Relaxed structures: Fm-3m ZrN(100) on Amm2 BaTiO3(100)

8 cells of ZrN(100) on 5 of BaTiO3(100), with [010] along [031]; the film is strained by −1.9% and −2.2% in the plane and +0.8% along its normal. The learned potential PET-MAD placed the film on the substrate, for up to three pairs of terminations. DFT then relaxed up to 6 Å on each side of the interface, with the rest of the substrate held and the rest of the film rigid, and the same atoms of each slab alone.

The strained slab of Fm-3m ZrN(100) alone (48 N and 48 Zr atoms), relaxed in r2SCAN+rVV10:
96
Lattice="-8.0162 4.0134 0 -4.0345 -8.0268 0 0 0 25.6" pbc="T T F"
N -4.723 -6.659 6.962
N -8.731 -4.652 6.962
N -5.718 -3.649 6.962
N -2.705 -2.646 6.963
N -9.726 -1.642 6.962
N -6.713 -0.639 6.962
N -3.701 0.364 6.962
N -7.709 2.371 6.962
Zr -6.727 -5.656 7.131
Zr -3.714 -4.653 7.131
Zr -10.735 -3.649 7.131
Zr -7.722 -2.646 7.131
Zr -4.71 -1.642 7.131
Zr -1.697 -0.639 7.131
Zr -8.717 0.364 7.131
Zr -5.705 1.368 7.131
N -6.727 -5.656 9.329
N -3.714 -4.652 9.329
N -10.735 -3.649 9.329
N -7.722 -2.646 9.329
N -4.709 -1.643 9.329
N -1.697 -0.639 9.329
N -8.718 0.364 9.329
N -5.705 1.368 9.329
Zr -4.723 -6.659 9.362
Zr -8.731 -4.652 9.362
Zr -5.718 -3.649 9.362
Zr -2.706 -2.646 9.363
Zr -9.726 -1.642 9.362
Zr -6.714 -0.639 9.362
Zr -3.701 0.364 9.362
Zr -7.709 2.371 9.362
N -4.723 -6.659 11.645
Zr -6.727 -5.656 11.645
N -8.731 -4.653 11.645
Zr -3.714 -4.653 11.645
Zr -10.735 -3.649 11.645
N -5.718 -3.649 11.645
Zr -7.722 -2.646 11.645
N -2.706 -2.646 11.645
N -9.726 -1.643 11.645
Zr -4.71 -1.643 11.645
N -6.714 -0.639 11.645
Zr -1.697 -0.639 11.645
Zr -8.718 0.364 11.645
N -3.701 0.364 11.645
Zr -5.705 1.367 11.645
N -7.709 2.371 11.645
Zr -4.723 -6.659 13.955
N -6.727 -5.656 13.955
Zr -8.731 -4.653 13.955
N -3.714 -4.653 13.955
N -10.735 -3.649 13.955
Zr -5.718 -3.649 13.955
N -7.722 -2.646 13.955
Zr -2.706 -2.646 13.955
Zr -9.726 -1.643 13.955
N -4.71 -1.643 13.955
Zr -6.714 -0.639 13.955
N -1.697 -0.639 13.955
N -8.718 0.364 13.955
Zr -3.701 0.364 13.955
N -5.705 1.367 13.955
Zr -7.709 2.371 13.955
Zr -6.728 -5.657 16.245
Zr -3.716 -4.654 16.245
Zr -10.737 -3.651 16.245
Zr -7.724 -2.647 16.245
Zr -4.711 -1.644 16.245
Zr -1.699 -0.641 16.245
Zr -8.719 0.363 16.245
Zr -5.707 1.366 16.245
N -4.723 -6.66 16.277
N -8.731 -4.654 16.277
N -5.718 -3.65 16.277
N -2.705 -2.647 16.277
N -9.726 -1.643 16.277
N -6.713 -0.64 16.277
N -3.701 0.363 16.277
N -7.709 2.37 16.277
Zr -4.723 -6.659 18.447
Zr -8.731 -4.652 18.447
Zr -5.718 -3.649 18.447
Zr -2.705 -2.645 18.447
Zr -9.726 -1.642 18.447
Zr -6.713 -0.639 18.447
Zr -3.701 0.365 18.447
Zr -7.709 2.372 18.447
N -6.725 -5.654 18.669
N -3.712 -4.651 18.669
N -10.733 -3.648 18.669
N -7.72 -2.644 18.669
N -4.708 -1.641 18.669
N -1.695 -0.638 18.669
N -8.716 0.366 18.669
N -5.703 1.369 18.669

The interface (25 Ba, 48 N, 75 O, 25 Ti and 48 Zr atoms), relaxed in r2SCAN+rVV10:
221
Lattice="-8.0162 4.0134 0 -4.0345 -8.0268 0 0 0 46.08" pbc="T T F"
O -7.891 -5.929 6.68
O -3.878 -5.929 6.68
O -9.95 -3.867 6.681
O -5.936 -3.867 6.681
O -7.881 -1.916 6.68
O -3.867 -1.916 6.68
O -9.939 0.146 6.681
O -5.926 0.146 6.681
O -1.912 0.146 6.681
O -7.87 2.098 6.68
Ti -6.092 -6.077 6.801
Ti -10.095 -2.063 6.801
Ti -6.081 -2.063 6.801
Ti -2.068 -2.063 6.801
Ti -6.071 1.95 6.801
Ba -12.043 -4.007 8.598
Ba -8.029 -4.007 8.598
Ba -4.016 -4.007 8.598
Ba -8.018 0.006 8.598
Ba -4.005 0.006 8.598
O -5.973 -5.959 8.68
O -9.976 -1.945 8.68
O -5.963 -1.945 8.68
O -1.949 -1.945 8.68
O -5.952 2.068 8.68
Ti -6.096 -6.079 10.682
O -7.94 -5.962 10.666
O -3.927 -5.962 10.666
O -9.984 -3.913 10.667
O -5.971 -3.913 10.667
Ti -10.099 -2.066 10.682
Ti -6.086 -2.066 10.682
Ti -2.073 -2.066 10.682
O -7.93 -1.949 10.666
O -3.916 -1.949 10.666
O -9.974 0.1 10.667
O -5.96 0.1 10.667
O -1.947 0.1 10.667
Ti -6.075 1.947 10.682
O -7.919 2.064 10.666
O -5.981 -5.965 12.647
Ba -12.045 -4.008 12.647
Ba -8.032 -4.008 12.647
Ba -4.019 -4.008 12.647
O -9.984 -1.952 12.647
O -5.97 -1.952 12.647
O -1.957 -1.952 12.647
Ba -8.022 0.005 12.647
Ba -4.008 0.005 12.647
O -5.96 2.062 12.647
Ti -6.077 -6.061 14.633
O -7.961 -5.971 14.633
O -3.948 -5.971 14.633
O -9.995 -3.932 14.633
O -5.982 -3.932 14.633
Ti -10.08 -2.048 14.633
O -7.951 -1.958 14.633
Ti -6.067 -2.048 14.633
O -3.937 -1.958 14.633
Ti -2.054 -2.048 14.633
O -9.985 0.081 14.633
O -5.971 0.081 14.633
O -1.958 0.081 14.633
Ti -6.056 1.965 14.633
O -7.94 2.055 14.633
O -5.981 -5.965 16.619
Ba -12.045 -4.008 16.619
Ba -8.032 -4.008 16.619
Ba -4.019 -4.008 16.619
O -9.984 -1.952 16.619
O -5.97 -1.952 16.619
O -1.957 -1.952 16.619
Ba -8.022 0.005 16.619
Ba -4.008 0.005 16.619
O -5.96 2.062 16.619
Ti -6.077 -6.061 18.605
O -7.961 -5.971 18.605
O -3.948 -5.971 18.605
O -9.995 -3.932 18.605
O -5.982 -3.932 18.605
Ti -10.08 -2.048 18.605
O -7.951 -1.958 18.605
Ti -6.067 -2.048 18.605
O -3.937 -1.958 18.605
Ti -2.054 -2.048 18.605
O -9.985 0.081 18.605
O -5.971 0.081 18.605
O -1.958 0.081 18.605
Ti -6.056 1.965 18.605
O -7.94 2.055 18.605
O -5.987 -5.971 20.605
Ba -12.003 -4.035 20.584
Ba -8.057 -3.963 20.585
Ba -3.974 -3.964 20.584
O -10.016 -1.954 20.585
O -5.979 -1.985 20.586
O -1.961 -1.93 20.582
Ba -8.015 0.012 20.583
Ba -4.034 -0.017 20.585
O -5.937 2.054 20.583
Ti -6.012 -5.995 22.415
O -10.015 -3.958 22.617
O -8.001 -1.969 22.616
O -3.965 -1.967 22.618
O -5.989 0.027 22.613
O -9.991 0.069 22.613
O -7.95 2.035 22.61
O -7.923 -5.986 22.674
O -4.043 -5.966 22.677
O -5.998 -4.028 22.677
Ti -10.015 -2.001 22.662
Ti -6.027 -1.975 22.663
Ti -2.008 -2.017 22.658
O -1.951 0.121 22.675
Ti -6.029 2.007 22.658
Ba -8.024 -4.032 24.523
Ba -4.039 -3.967 24.527
Ba -12.012 -3.95 24.521
O -5.999 -1.995 24.517
O -10.028 -1.939 24.516
O -1.942 -1.924 24.513
Ba -8.012 0.022 24.517
Ba -3.943 0.021 24.516
O -5.933 2.032 24.513
O -5.99 -5.967 25.297
Zr -5.986 -5.96 27.263
N -3.996 -6.98 27.646
N -7.974 -4.932 27.641
N -4.956 -3.966 27.641
N -2.979 0.077 27.646
N -1.972 -2.974 27.691
N -8.955 -1.95 27.688
N -5.96 -0.911 27.688
N -6.994 2.082 27.691
Zr -2.928 -4.983 27.857
Zr -9.993 -3.947 27.889
Zr -6.947 -2.901 27.851
Zr -3.966 -1.943 27.887
Zr -0.985 -0.984 27.859
Zr -7.974 0.066 27.929
Zr -5.007 1.099 27.855
N -5.984 -5.956 29.999
N -2.964 -4.958 30.049
N -9.993 -3.949 30.045
N -6.973 -2.939 30.047
N -3.966 -1.942 30.043
N -4.969 1.074 30.048
Zr -4.027 -6.944 30.063
Zr -7.941 -4.965 30.061
Zr -4.991 -3.997 30.062
Zr -1.987 -2.944 30.078
Zr -8.985 -1.967 30.077
Zr -5.947 -0.943 30.077
N -0.96 -0.946 30.051
N -7.974 0.065 30.081
Zr -2.944 0.112 30.063
Zr -6.963 2.096 30.078
N -3.98 -6.959 32.359
Zr -5.984 -5.955 32.359
N -7.988 -4.952 32.359
Zr -2.971 -4.952 32.359
Zr -9.992 -3.949 32.359
N -4.975 -3.949 32.359
Zr -6.979 -2.945 32.359
N -1.962 -2.945 32.359
N -8.983 -1.942 32.359
Zr -3.967 -1.942 32.359
N -5.971 -0.939 32.359
Zr -0.954 -0.939 32.359
Zr -7.975 0.065 32.359
N -2.958 0.065 32.359
Zr -4.962 1.068 32.359
N -6.966 2.071 32.359
Zr -3.98 -6.959 34.668
N -5.984 -5.955 34.668
Zr -7.988 -4.952 34.668
N -2.971 -4.952 34.668
N -9.992 -3.949 34.668
Zr -4.975 -3.949 34.668
N -6.979 -2.945 34.668
Zr -1.962 -2.945 34.668
Zr -8.983 -1.942 34.668
N -3.967 -1.942 34.668
Zr -5.971 -0.939 34.668
N -0.954 -0.939 34.668
N -7.975 0.065 34.668
Zr -2.958 0.065 34.668
N -4.962 1.068 34.668
Zr -6.966 2.071 34.668
N -3.979 -6.96 36.991
Zr -5.985 -5.957 36.958
N -7.987 -4.953 36.991
Zr -2.973 -4.953 36.958
Zr -9.993 -3.95 36.958
N -4.975 -3.95 36.991
Zr -6.981 -2.947 36.958
N -1.962 -2.946 36.991
N -8.983 -1.943 36.991
Zr -3.968 -1.943 36.958
N -5.97 -0.939 36.991
Zr -0.955 -0.94 36.958
Zr -7.976 0.063 36.958
N -2.958 0.064 36.991
Zr -4.963 1.067 36.958
N -6.966 2.071 36.991
Zr -3.979 -6.958 39.161
Zr -7.987 -4.951 39.161
Zr -4.975 -3.948 39.161
Zr -1.962 -2.945 39.161
Zr -8.983 -1.941 39.161
Zr -5.97 -0.938 39.161
Zr -2.957 0.065 39.161
Zr -6.966 2.072 39.161
N -5.982 -5.954 39.383
N -2.969 -4.95 39.383
N -9.99 -3.947 39.383
N -6.977 -2.944 39.383
N -3.965 -1.94 39.383
N -0.952 -0.937 39.383
N -7.973 0.066 39.383
N -4.96 1.07 39.383
